Relaxed point defects in Ga2TiO5 (Cmcm)

Each is one defect in a periodic cell, named by the atoms that it adds and removes. Nearby atoms may have rearranged, and its site needn't be the most stable one. Unless it was free, the lattice is the bulk crystal's, which may come from another functional.

One O vacancy (Ga20O49Ti10, charge +2), loosely relaxed in r2SCAN:
79
Lattice="0 -9.8094 0 0 0 10 -9.0428 -4.9047 0" pbc="T T T"
Ga -3.582 -8.536 0.498
Ga -5.459 -3.631 0.498
Ga 0.001 -8.474 0.638
Ga -7.186 -8.427 0.607
Ga -1.85 -3.522 0.611
O -5.327 -7.912 0.728
O -3.711 -3.008 0.728
O -7.201 -12.822 0.786
O -9.039 -7.943 0.757
O -1.841 -7.919 0.788
O -3.693 -10.297 1.138
O -5.347 -5.392 1.137
O -7.202 -10.239 1.233
O -1.837 -5.335 1.232
O 0.001 -0.464 1.207
O -7.206 -7.379 2.425
O -1.831 -2.474 2.426
O -9.04 -12.344 2.488
Ti -3.626 -11.564 2.484
Ti -7.232 -11.54 2.521
Ti -9.04 -6.734 2.46
Ti -5.413 -6.659 2.483
Ti -1.809 -6.637 2.52
O -5.461 -12.231 2.662
O -3.579 -7.325 2.661
O -3.501 -10.217 3.762
O -9.041 -5.416 3.806
O -5.543 -5.313 3.762
O -7.288 -10.257 3.862
O -1.758 -5.354 3.861
O -9.041 -7.908 4.193
O -5.473 -7.914 4.239
O -3.565 -3.01 4.24
Ga -9.037 -13.464 4.254
O -7.335 -12.695 4.418
Ga -7.263 -8.46 4.449
Ga -3.617 -8.418 4.389
O -1.699 -7.791 4.416
Ga -1.776 -3.559 4.449
Ga -5.419 -3.516 4.391
Ga -3.521 -11.119 5.512
Ga -5.518 -6.213 5.511
Ga -7.029 -11.114 5.604
Ga -9.041 -6.22 5.592
Ga -2.012 -6.211 5.603
O -5.292 -11.684 5.745
O -3.749 -6.779 5.744
O -7.268 -6.812 5.795
O -1.771 -1.91 5.792
O -9.04 -14.183 6.125
O -3.582 -9.33 6.135
O -5.451 -4.426 6.137
O -7.341 -9.384 6.21
O -1.695 -4.482 6.211
O -7.371 -12.188 7.242
O -1.667 -7.286 7.24
Ti -7.249 -8.064 7.549
Ti -3.607 -8.042 7.46
O -5.428 -7.436 7.547
Ti -1.786 -3.159 7.549
Ti -5.429 -3.136 7.461
O -3.609 -2.528 7.544
Ti -9.039 -13.07 7.567
O -9.04 -7.316 7.573
O -3.545 -9.384 8.745
O -5.492 -4.479 8.744
O -9.039 -14.31 8.855
O -7.262 -9.362 8.851
O -1.776 -4.455 8.852
O -5.511 -11.693 9.118
O -3.527 -6.788 9.115
O -7.206 -6.816 9.29
O 0.001 -6.849 9.301
O -1.83 -1.912 9.291
Ga -3.664 -11.198 9.377
Ga -5.372 -6.291 9.375
Ga -7.265 -11.128 9.486
Ga -9.038 -6.311 9.452
Ga -1.775 -6.221 9.486

One O vacancy (Ga20O49Ti10, charge +1, atomic moments summing to 0.6 μB), relaxed in r2SCAN:
79
Lattice="0 -9.8094 0 0 0 10 -9.0428 -4.9047 0" pbc="T T T"
Ga -3.589 -8.511 0.497
Ga -5.449 -3.606 0.499
Ga -9.042 -13.376 0.64
Ga -7.191 -8.437 0.6
Ga -1.846 -3.533 0.601
O -5.348 -7.913 0.736
O -3.69 -3.008 0.735
O -7.206 -12.828 0.776
O -9.04 -7.945 0.754
O -1.834 -7.924 0.779
O -3.668 -10.282 1.146
O -5.374 -5.377 1.146
O -7.206 -10.247 1.21
O -9.041 -5.374 1.207
O -1.836 -5.342 1.21
O -7.21 -7.388 2.446
O -1.827 -2.484 2.447
O -9.04 -12.333 2.477
Ti -3.626 -11.556 2.489
Ti -7.229 -11.54 2.52
Ti -9.04 -6.739 2.472
Ti -5.413 -6.65 2.489
Ti -1.811 -6.636 2.518
O -5.448 -12.225 2.63
O -3.592 -7.319 2.63
O -7.298 -10.257 3.84
O -3.54 -10.225 3.775
O -9.039 -5.424 3.804
O -1.743 -5.353 3.839
O -5.502 -5.321 3.776
O -9.039 -7.915 4.221
Ga -9.038 -13.466 4.257
O -7.314 -12.764 4.349
O -5.451 -7.908 4.257
O -1.722 -7.861 4.347
O -3.586 -3.004 4.257
Ga -3.606 -8.42 4.397
Ga -5.431 -3.516 4.399
Ga -7.244 -8.465 4.452
Ga -1.791 -3.56 4.451
Ga -3.587 -11.136 5.54
Ga -5.451 -6.231 5.54
Ga -7.237 -11.166 5.614
Ga -1.803 -6.264 5.612
Ga -9.04 -6.233 5.597
O -5.396 -11.676 5.734
O -3.643 -6.773 5.734
O -7.247 -6.789 5.782
O -1.791 -1.885 5.778
O -9.041 -14.184 6.125
O -3.609 -9.337 6.146
O -5.428 -4.433 6.148
O -7.28 -9.363 6.209
O -1.758 -4.46 6.207
O -7.318 -12.237 7.36
O -1.722 -7.33 7.363
Ti -7.238 -8.051 7.525
Ti -3.603 -8.033 7.453
O -5.42 -7.374 7.517
O -9.041 -7.316 7.542
Ti -5.436 -3.127 7.454
Ti -1.8 -3.147 7.524
O -3.618 -2.469 7.511
Ti -9.041 -13.054 7.56
O -9.04 -14.306 8.846
O -7.247 -9.354 8.837
O -3.569 -9.373 8.752
O -5.465 -4.467 8.753
O -1.791 -4.448 8.837
O -5.481 -11.694 9.16
O -3.557 -6.79 9.161
O -9.041 -11.74 9.295
O -7.213 -6.809 9.283
O -1.824 -1.905 9.283
Ga -3.649 -11.178 9.38
Ga -5.389 -6.272 9.379
Ga -7.256 -11.134 9.463
Ga -9.039 -6.305 9.452
Ga -1.784 -6.227 9.461

One Ga vacancy (Ga19O50Ti10, charge -3), loosely relaxed in r2SCAN:
79
Lattice="0 -9.8094 0 0 0 10 -9.0428 -4.9047 0" pbc="T T T"
Ga -7.236 -8.453 0.592
Ga -3.604 -8.459 0.57
Ga -5.442 -3.555 0.57
Ga -1.809 -3.543 0.595
O -5.409 -7.897 0.712
O -3.637 -2.992 0.713
O -7.155 -12.713 0.794
O -1.892 -7.806 0.794
O -0.001 -3.053 0.758
O -3.655 -10.262 1.182
O -7.276 -10.233 1.221
O -5.391 -5.358 1.182
O -1.771 -5.324 1.223
O -0.003 -0.483 1.251
Ti -7.263 -11.662 2.454
Ti -3.616 -11.57 2.504
O -7.213 -7.378 2.48
Ti -1.786 -6.754 2.455
Ti -5.431 -6.665 2.504
O -1.833 -2.472 2.48
Ti -0.001 -1.73 2.455
O -5.37 -12.309 2.573
O -3.676 -7.401 2.574
O -0.003 -7.255 2.722
O -7.147 -10.293 3.811
O -3.616 -10.266 3.818
O -5.434 -5.362 3.819
O -1.901 -5.388 3.812
O -0.003 -0.472 3.821
O -7.197 -12.862 4.239
O -1.848 -7.958 4.24
O -5.469 -7.921 4.282
O -0.001 -3.063 4.277
O -3.575 -3.016 4.284
Ga -7.253 -8.519 4.417
Ga -3.654 -8.461 4.417
Ga -0.001 -8.456 4.409
Ga -5.39 -3.556 4.416
Ga -1.791 -3.614 4.419
Ga -7.226 -11.187 5.55
Ga -3.59 -11.158 5.597
Ga -5.454 -6.253 5.596
Ga -1.816 -6.282 5.551
Ga 0 -1.322 5.565
O -5.396 -11.702 5.746
O -3.649 -6.795 5.747
O 0 -6.786 5.694
O -7.252 -6.789 5.78
O -1.791 -1.885 5.778
O -9.04 -14.237 6.116
O -7.222 -9.382 6.202
O -3.671 -9.36 6.183
O -5.371 -4.455 6.182
O -1.819 -4.477 6.204
O -7.199 -12.325 7.402
O -1.846 -7.422 7.396
Ti -7.251 -8.078 7.524
Ti -3.612 -8.028 7.496
O -5.447 -7.322 7.516
Ti -1.793 -3.172 7.525
Ti -5.432 -3.124 7.496
O -0.001 -2.546 7.486
O -3.598 -2.414 7.512
Ti 0 -8.063 7.552
O 0 -9.392 8.66
O -7.152 -9.355 8.842
O -3.605 -9.347 8.812
O -5.439 -4.443 8.811
O -1.893 -4.446 8.844
O -0.004 -6.563 8.93
O -5.445 -11.653 9.175
O -3.601 -6.746 9.173
O -7.265 -6.771 9.269
O -1.78 -1.865 9.269
Ga -3.618 -11.156 9.396
Ga -5.428 -6.251 9.396
Ga -7.296 -11.196 9.506
Ga -1.753 -6.287 9.509
Ga -0.001 -1.194 9.529

One Ga vacancy (Ga19O50Ti10, charge -2, atomic moments summing to 0.9 μB), loosely relaxed in r2SCAN:
79
Lattice="0 -9.8094 0 0 0 10 -9.0428 -4.9047 0" pbc="T T T"
Ga -7.241 -8.453 0.609
Ga -3.607 -8.465 0.57
Ga -5.438 -3.561 0.568
Ga -1.805 -3.55 0.607
O -5.411 -7.901 0.708
O -3.635 -2.996 0.707
O -7.149 -12.71 0.789
O -1.895 -7.804 0.786
O -0.002 -3.042 0.793
O -3.656 -10.267 1.17
O -7.281 -10.232 1.238
O -5.389 -5.362 1.17
O -1.765 -5.329 1.237
O -0.005 -0.465 1.218
Ti -7.261 -11.664 2.46
Ti -3.622 -11.569 2.5
O -7.224 -7.349 2.476
Ti -1.785 -6.76 2.459
Ti -5.426 -6.666 2.499
O -1.823 -2.446 2.477
Ti -0.002 -1.698 2.47
O -5.38 -12.311 2.588
O -3.665 -7.406 2.585
O -0.001 -7.299 2.728
O -7.167 -10.297 3.813
O -3.61 -10.261 3.806
O -5.437 -5.356 3.805
O -1.883 -5.392 3.811
O -0.003 -0.455 3.885
O -7.199 -12.864 4.28
O -1.847 -7.96 4.281
O -5.479 -7.928 4.258
O -3.566 -3.022 4.262
O -0.001 -3.044 4.28
Ga -7.257 -8.518 4.41
Ga -3.665 -8.46 4.411
Ga -0.001 -8.449 4.406
Ga -5.378 -3.555 4.41
Ga -1.788 -3.613 4.407
Ga -7.194 -11.185 5.539
Ga -1.854 -6.28 5.536
Ga -3.579 -11.146 5.573
Ga -5.466 -6.239 5.57
Ga -0.001 -1.367 5.607
O -5.368 -11.701 5.743
O -3.68 -6.797 5.743
O -0.002 -6.794 5.707
O -7.24 -6.794 5.785
O -1.804 -1.889 5.786
O -7.225 -9.39 6.197
O -3.664 -9.353 6.183
O -1.818 -4.486 6.195
O -5.377 -4.449 6.181
O 0 -9.374 6.259
O -7.203 -12.265 7.377
O -1.843 -7.355 7.382
O -0.001 -2.542 7.449
Ti -7.253 -8.093 7.521
Ti -3.627 -8.024 7.492
Ti -0.001 -7.873 7.466
O -5.456 -7.358 7.538
Ti -1.791 -3.188 7.519
Ti -5.418 -3.121 7.49
O -3.59 -2.452 7.535
O -0.001 -9.42 8.543
O -3.579 -9.343 8.804
O -5.465 -4.44 8.803
O -7.221 -9.367 8.854
O -1.821 -4.463 8.852
O -9.041 -11.579 8.997
O -5.435 -11.642 9.154
O -3.611 -6.736 9.156
O -7.279 -6.772 9.257
O -1.767 -1.87 9.255
Ga -3.608 -11.158 9.386
Ga -5.438 -6.254 9.388
Ga -7.26 -11.193 9.535
Ga -1.781 -6.289 9.531
Ga -0.001 -1.245 9.53

One Ti vacancy (Ga20O50Ti9, charge -4), loosely relaxed in r2SCAN:
79
Lattice="0 -9.8094 0 0 0 10 -9.0428 -4.9047 0" pbc="T T T"
O -9.041 -8.044 0.525
Ga -9.041 -13.405 0.589
Ga -3.611 -8.483 0.578
Ga -5.428 -3.579 0.578
O -7.212 -12.786 0.738
Ga -7.256 -8.439 0.674
O -5.402 -7.904 0.651
O -1.827 -7.882 0.739
Ga -1.783 -3.53 0.673
O -3.638 -2.997 0.65
O -7.173 -10.271 1.204
O -3.618 -10.278 1.174
O -5.423 -5.375 1.174
O -1.866 -5.364 1.204
O -9.04 -5.265 1.211
O -5.395 -12.338 2.5
O -9.042 -12.175 2.5
Ti -7.212 -11.592 2.499
Ti -3.564 -11.618 2.499
O -7.068 -7.607 2.499
O -3.645 -7.43 2.5
Ti -5.48 -6.716 2.5
Ti -1.83 -6.686 2.499
O -1.974 -2.698 2.499
O -7.174 -10.271 3.794
O -3.619 -10.278 3.826
O -5.424 -5.375 3.826
O -1.866 -5.364 3.794
O 0 -0.359 3.786
O -7.212 -12.786 4.262
Ga -7.256 -8.439 4.325
O -5.402 -7.904 4.348
O -1.827 -7.882 4.26
Ga -1.783 -3.53 4.325
O -3.638 -2.997 4.35
Ga -9.041 -13.404 4.409
Ga -3.611 -8.482 4.42
Ga -5.428 -3.579 4.421
O -9.041 -8.043 4.472
Ga -9.04 -6.255 5.29
Ga -3.597 -11.162 5.604
Ga -7.233 -11.12 5.573
Ga -5.441 -6.26 5.603
Ga -1.804 -6.213 5.572
O -9.04 -11.661 5.711
O -5.433 -11.664 5.791
O -7.247 -6.751 5.81
O -3.604 -6.758 5.791
O -1.791 -1.846 5.809
O -9.039 -14.268 6.219
O -7.141 -9.344 6.168
O -3.601 -9.341 6.193
O -5.435 -4.438 6.194
O -1.895 -4.438 6.169
Ti -9.041 -13.005 7.499
O -7.244 -12.244 7.5
Ti -7.259 -8.042 7.5
Ti -3.608 -8.007 7.499
O -9.04 -7.58 7.5
O -5.399 -7.309 7.5
O -1.795 -7.339 7.499
Ti -5.43 -3.103 7.5
Ti -1.778 -3.136 7.499
O -3.64 -2.402 7.5
O -9.038 -14.268 8.778
O -7.142 -9.344 8.829
O -3.602 -9.341 8.805
O -5.435 -4.438 8.805
O -1.895 -4.438 8.83
O -5.434 -11.664 9.208
O -7.246 -6.751 9.189
O -3.603 -6.758 9.208
O -1.791 -1.846 9.19
O -9.041 -11.662 9.287
Ga -3.597 -11.163 9.396
Ga -7.233 -11.12 9.425
Ga -5.44 -6.259 9.397
Ga -1.804 -6.213 9.426
Ga -9.04 -6.256 9.707

One Ti vacancy (Ga20O50Ti9, charge -3, atomic moments summing to 0.9 μB), loosely relaxed in r2SCAN:
79
Lattice="0 -9.8094 0 0 0 10 -9.0428 -4.9047 0" pbc="T T T"
Ga -3.61 -8.503 0.564
Ga -0.01 -8.405 0.628
O -9.038 -8.01 0.621
O -5.38 -7.905 0.625
Ga -5.429 -3.596 0.566
O -3.656 -3.003 0.625
O -7.211 -12.81 0.748
Ga -7.242 -8.434 0.669
O -1.848 -7.869 0.731
Ga -1.793 -3.522 0.67
O -7.156 -10.275 1.192
O -3.63 -10.285 1.168
O -5.427 -5.38 1.171
O -1.882 -5.359 1.195
O -0.188 -0.284 1.347
O -5.402 -12.332 2.496
Ti -7.186 -11.567 2.503
Ti -3.585 -11.612 2.497
O -7.034 -7.607 2.497
O -3.638 -7.425 2.503
O 0.001 -7.28 2.5
Ti -5.457 -6.708 2.502
Ti -1.857 -6.661 2.496
O -2.007 -2.701 2.502
O -8.859 -5.187 3.651
O -7.159 -10.264 3.804
O -3.615 -10.284 3.828
O -5.411 -5.38 3.831
O -1.885 -5.369 3.807
O -7.191 -12.772 4.27
Ga -7.245 -8.428 4.331
O -1.829 -7.904 4.251
Ga -1.796 -3.529 4.329
Ga -9.031 -13.308 4.369
Ga -3.608 -8.501 4.432
O -5.382 -7.908 4.373
Ga -5.428 -3.598 4.434
O 0 -3.105 4.377
O -3.658 -2.999 4.376
Ga -9.034 -6.264 5.193
Ga -3.6 -11.175 5.609
Ga -7.235 -11.119 5.587
Ga -5.436 -6.273 5.608
Ga -1.799 -6.218 5.586
O -9.041 -11.688 5.697
O -7.264 -6.756 5.746
O -1.767 -1.841 5.733
O -5.444 -11.644 5.848
O -3.588 -6.75 5.836
O 0 -9.403 6.125
O -3.596 -9.351 6.198
O -7.193 -9.338 6.173
O -5.438 -4.448 6.2
O -1.845 -4.434 6.171
Ti -9.041 -13.103 7.499
O -7.279 -12.315 7.5
Ti -7.281 -8.044 7.501
Ti -3.612 -8.011 7.501
O -9.04 -7.534 7.5
O -1.76 -7.41 7.499
O -5.436 -7.306 7.501
Ti -5.426 -3.106 7.499
Ti -1.756 -3.138 7.499
O -3.603 -2.4 7.498
O -3.599 -9.353 8.799
O -7.191 -9.34 8.827
O -5.439 -4.447 8.8
O -1.842 -4.433 8.826
O -9.033 -14.309 8.873
O -5.451 -11.656 9.165
O -3.594 -6.739 9.151
O -9.042 -11.689 9.303
O -7.269 -6.746 9.267
O -1.774 -1.85 9.252
Ga -3.603 -11.178 9.391
Ga -7.241 -11.124 9.412
Ga -5.438 -6.27 9.391
Ga -1.803 -6.213 9.413
Ga -0.003 -1.36 9.804

One interstitial O atom (Ga20O51Ti10, charge -2), loosely relaxed in r2SCAN:
81
Lattice="0 -9.8094 0 0 0 10 -9.0428 -4.9047 0" pbc="T T T"
Ga -7.219 -8.583 0.623
Ga -0.018 -8.527 0.582
Ga -5.386 -3.625 0.584
Ga -1.765 -3.563 0.647
O -7.222 -12.934 0.729
Ga -3.637 -8.475 0.65
O -8.997 -7.904 0.696
O -5.441 -7.905 0.694
O -1.82 -7.914 0.706
O -3.588 -3.011 0.705
O -5.09 -5.404 1.108
O -0.311 -0.497 1.109
O -7.221 -10.4 1.177
O -3.63 -10.29 1.203
O -1.773 -5.381 1.2
O -5.397 -12.382 2.493
Ti -7.223 -11.714 2.493
Ti -3.557 -11.633 2.5
O -7.217 -7.866 2.494
O -3.588 -7.465 2.5
O -0.006 -7.474 2.488
Ti -1.849 -6.725 2.496
Ti -8.745 -6.534 2.493
Ti -5.692 -6.541 2.493
O -7.221 -5.493 2.474
O -1.82 -2.568 2.498
O -7.223 -10.404 3.813
O -3.63 -10.29 3.797
O -1.772 -5.383 3.793
O -5.109 -5.406 3.885
O -0.295 -0.498 3.882
O -7.224 -12.938 4.254
O -8.994 -7.907 4.294
O -5.448 -7.909 4.3
O -1.814 -7.919 4.281
Ga -1.763 -3.563 4.346
O -3.591 -3.015 4.287
Ga -7.221 -8.59 4.362
Ga -3.638 -8.471 4.354
Ga -0.016 -8.528 4.41
Ga -5.389 -3.625 4.411
Ga -1.793 -6.271 5.549
Ga -7.223 -11.212 5.598
Ga -3.606 -11.182 5.556
Ga -5.394 -6.299 5.594
Ga -0.007 -1.392 5.588
O -9.027 -11.737 5.736
O -5.42 -11.736 5.739
O -7.223 -6.765 5.824
O -3.583 -6.816 5.816
O -1.812 -1.916 5.811
O -9 -14.296 6.198
O -7.223 -9.387 6.165
O -3.611 -9.386 6.165
O -5.443 -4.486 6.201
O -1.781 -4.479 6.162
Ti -9.028 -12.99 7.495
O -7.224 -12.247 7.495
Ti -7.222 -8.058 7.495
Ti -3.586 -8.087 7.499
O -9.039 -7.416 7.5
O -5.405 -7.417 7.495
O -1.768 -7.412 7.491
Ti -5.415 -3.176 7.495
Ti -1.81 -3.184 7.496
O -3.629 -2.503 7.487
O -8.994 -14.295 8.791
O -7.221 -9.39 8.824
O -3.615 -9.38 8.837
O -5.446 -4.482 8.792
O -1.78 -4.475 8.833
O -5.414 -11.732 9.247
O -7.22 -6.77 9.179
O -3.583 -6.805 9.159
O -1.817 -1.909 9.171
O -9.029 -11.736 9.254
Ga -7.221 -11.215 9.395
Ga -3.605 -11.176 9.443
Ga -5.389 -6.293 9.4
Ga -1.795 -6.269 9.443
Ga -0.009 -1.39 9.402

One interstitial O atom (Ga20O51Ti10, charge -1, atomic moments summing to 0.8 μB), loosely relaxed in r2SCAN:
81
Lattice="0 -9.8094 0 0 0 10 -9.0428 -4.9047 0" pbc="T T T"
Ga -7.222 -8.578 0.588
Ga -3.631 -8.471 0.623
Ga -0.009 -8.51 0.579
Ga -5.393 -3.607 0.576
Ga -1.773 -3.566 0.623
O -7.222 -12.91 0.72
O -9 -7.927 0.715
O -5.444 -7.926 0.713
O -1.812 -7.933 0.736
O -3.591 -3.029 0.734
O -5.217 -5.411 1.116
O -0.189 -0.506 1.117
O -7.22 -10.376 1.174
O -3.62 -10.285 1.196
O -1.782 -5.38 1.197
O -9.04 -12.359 2.494
O -5.404 -12.363 2.493
Ti -7.222 -11.681 2.494
Ti -3.562 -11.619 2.496
O -7.222 -7.772 2.493
O -3.618 -7.416 2.497
Ti -1.842 -6.714 2.496
Ti -8.839 -6.621 2.495
Ti -5.608 -6.621 2.495
O -7.223 -5.409 2.494
O -1.788 -2.516 2.497
O -7.223 -10.377 3.815
O -3.623 -10.286 3.797
O -1.783 -5.381 3.796
O -5.218 -5.412 3.875
O -0.185 -0.507 3.876
O -7.222 -12.91 4.269
O -8.999 -7.927 4.276
O -5.445 -7.926 4.277
O -1.811 -7.935 4.255
O -3.592 -3.03 4.256
Ga -7.222 -8.58 4.399
Ga -3.631 -8.472 4.371
Ga -0.008 -8.51 4.412
Ga -5.394 -3.607 4.412
Ga -1.772 -3.566 4.371
Ga -7.221 -11.222 5.595
Ga -3.603 -11.182 5.554
Ga -5.397 -6.3 5.609
Ga -1.795 -6.274 5.551
Ga -0.001 -1.395 5.61
O -9.034 -11.739 5.739
O -5.408 -11.739 5.739
O -7.221 -6.797 5.802
O -3.588 -6.826 5.785
O -1.809 -1.924 5.781
O -9.012 -14.296 6.195
O -7.22 -9.401 6.178
O -3.609 -9.389 6.168
O -5.429 -4.487 6.196
O -1.785 -4.483 6.168
Ti -9.033 -12.989 7.496
O -7.222 -12.26 7.496
Ti -7.22 -8.073 7.495
Ti -3.583 -8.098 7.496
O -9.039 -7.402 7.497
O -5.402 -7.403 7.496
O -1.78 -7.403 7.494
Ti -5.409 -3.178 7.494
Ti -1.814 -3.193 7.496
O -3.618 -2.498 7.492
O -9.012 -14.297 8.796
O -7.221 -9.403 8.811
O -3.61 -9.387 8.826
O -5.428 -4.487 8.793
O -1.787 -4.482 8.825
O -5.407 -11.738 9.249
O -7.221 -6.798 9.192
O -3.588 -6.824 9.204
O -1.811 -1.922 9.207
O -9.035 -11.738 9.251
Ga -7.221 -11.223 9.396
Ga -3.602 -11.18 9.44
Ga -5.397 -6.299 9.382
Ga -1.796 -6.273 9.441
Ga -0.002 -1.395 9.383

One interstitial Ga atom (Ga21O50Ti10, charge +3), loosely relaxed in r2SCAN:
81
Lattice="0 -9.8094 0 0 0 10 -9.0428 -4.9047 0" pbc="T T T"
Ga -0.036 -8.47 0.527
Ga -7.26 -8.432 0.539
Ga -3.594 -8.424 0.549
Ga -1.773 -3.564 0.528
Ga -5.426 -3.549 0.569
O -9.032 -7.917 0.742
O -1.818 -7.916 0.741
O -7.259 -12.819 0.762
O -3.594 -3.008 0.763
O -5.431 -8.204 1.095
O -5.431 -5.391 1.102
O -1.804 -5.339 1.166
O -0.006 -0.436 1.164
O -6.998 -10.268 1.277
O -3.859 -10.264 1.282
O -5.427 -12.398 2.496
Ti -7.308 -11.78 2.498
Ga -5.426 -9.642 2.494
O -0.033 -7.357 2.501
O -7.248 -7.259 2.507
O -3.607 -7.258 2.491
Ti -9.018 -6.607 2.498
Ti -5.428 -6.561 2.498
Ti -1.836 -6.606 2.498
O -1.778 -2.453 2.496
Ti -3.546 -1.97 2.5
O -7.003 -10.27 3.717
O -3.851 -10.272 3.721
O -1.807 -5.341 3.833
O -0.013 -0.436 3.832
O -5.423 -8.213 3.892
O -5.426 -5.395 3.895
O -7.257 -12.824 4.23
O -3.593 -3.014 4.23
O -9.035 -7.918 4.259
O -1.821 -7.918 4.255
Ga -7.258 -8.428 4.449
Ga -5.425 -3.553 4.426
Ga -0.036 -8.47 4.468
Ga -3.593 -8.433 4.454
Ga -1.774 -3.567 4.473
Ga -7.233 -11.158 5.572
Ga -3.624 -11.159 5.577
Ga -9.02 -6.251 5.586
Ga -1.834 -6.252 5.586
O -5.429 -11.699 5.727
O -7.166 -6.833 5.695
O -3.687 -6.835 5.696
O -0.005 -6.788 5.727
Ga -5.426 -6.132 5.738
O -1.808 -1.883 5.729
O -9.002 -14.262 6.208
O -7.234 -9.367 6.159
O -3.617 -9.368 6.164
O -1.851 -4.454 6.211
O -5.424 -4.367 6.212
Ti -9.037 -12.933 7.497
O -7.245 -12.174 7.498
Ti -7.237 -8.085 7.495
Ti -3.617 -8.086 7.501
O -9.008 -7.336 7.495
O -5.427 -7.305 7.499
O -1.848 -7.335 7.496
Ti -1.818 -3.123 7.499
Ti -5.428 -3.023 7.498
O -3.611 -2.363 7.5
O -9.004 -14.261 8.787
O -7.239 -9.368 8.831
O -3.616 -9.365 8.839
O -1.85 -4.451 8.788
O -5.429 -4.366 8.783
O -5.429 -11.696 9.267
O -7.169 -6.832 9.297
O -3.687 -6.83 9.3
O -0.008 -6.786 9.264
Ga -5.428 -6.13 9.263
O -1.805 -1.881 9.268
Ga -7.235 -11.159 9.419
Ga -3.623 -11.158 9.42
Ga -9.019 -6.249 9.409
Ga -1.834 -6.248 9.412

One interstitial Ga atom (Ga21O50Ti10, charge +1), relaxed in r2SCAN:
81
Lattice="0 -9.8094 0 0 0 10 -9.0428 -4.9047 0" pbc="T T T"
Ga -7.264 -8.438 0.493
Ga -3.588 -8.432 0.507
Ga -0.016 -8.475 0.553
O -5.429 -7.889 0.578
Ga -5.428 -3.584 0.587
Ga -1.792 -3.568 0.552
O -9.041 -7.912 0.733
O -1.807 -7.912 0.735
O -7.245 -12.852 0.8
O -3.609 -3.044 0.801
O -7.192 -10.266 1.195
O -3.675 -10.265 1.206
O -5.43 -5.386 1.171
O -1.792 -5.355 1.176
O -0.018 -0.452 1.175
O -5.428 -12.224 2.496
Ti -7.311 -11.694 2.495
Ti -3.54 -11.701 2.497
Ga -5.421 -9.529 2.502
O -7.247 -7.358 2.503
O -3.605 -7.357 2.491
O -0.041 -7.399 2.5
Ti -5.426 -6.695 2.496
Ti -9.017 -6.647 2.498
Ti -1.832 -6.645 2.498
O -1.768 -2.487 2.496
O -7.19 -10.265 3.794
O -3.682 -10.265 3.794
O -5.426 -5.389 3.826
O -1.798 -5.356 3.822
O -0.022 -0.452 3.82
O -7.244 -12.851 4.194
O -3.611 -3.044 4.195
O -1.81 -7.912 4.26
O -0.004 -3.007 4.262
Ga -0.017 -8.475 4.441
O -5.423 -7.889 4.417
Ga -5.429 -3.587 4.411
Ga -1.795 -3.569 4.447
Ga -7.265 -8.432 4.489
Ga -3.587 -8.435 4.5
Ga -7.222 -11.143 5.592
Ga -3.636 -11.145 5.595
Ga -5.425 -6.251 5.615
Ga -1.782 -6.245 5.592
Ga -0.032 -1.341 5.591
O -9.017 -11.706 5.731
O -5.429 -11.723 5.71
O -1.841 -1.896 5.729
O -7.267 -6.772 5.793
O -3.586 -6.774 5.799
O -7.257 -9.356 6.196
O -3.591 -9.36 6.204
O -0.005 -9.356 6.193
O -1.804 -4.452 6.196
O -5.425 -4.448 6.187
Ti -9.028 -12.953 7.498
O -7.218 -12.233 7.499
Ti -7.254 -8.015 7.494
Ti -3.599 -8.019 7.501
O -5.426 -7.337 7.497
O -1.773 -7.345 7.5
Ti -5.427 -3.151 7.499
Ti -1.827 -3.143 7.499
O -3.637 -2.423 7.499
O -0.04 -2.439 7.495
O -7.259 -9.359 8.788
O -3.595 -9.357 8.8
O -0.005 -9.357 8.801
O -1.805 -4.451 8.802
O -5.426 -4.449 8.811
O -7.268 -6.772 9.194
O -3.586 -6.773 9.203
O -9.017 -11.705 9.264
O -5.427 -11.722 9.289
O -1.838 -1.895 9.267
Ga -7.222 -11.146 9.399
Ga -3.635 -11.144 9.404
Ga -5.428 -6.251 9.381
Ga -1.781 -6.245 9.406
Ga -0.03 -1.34 9.406
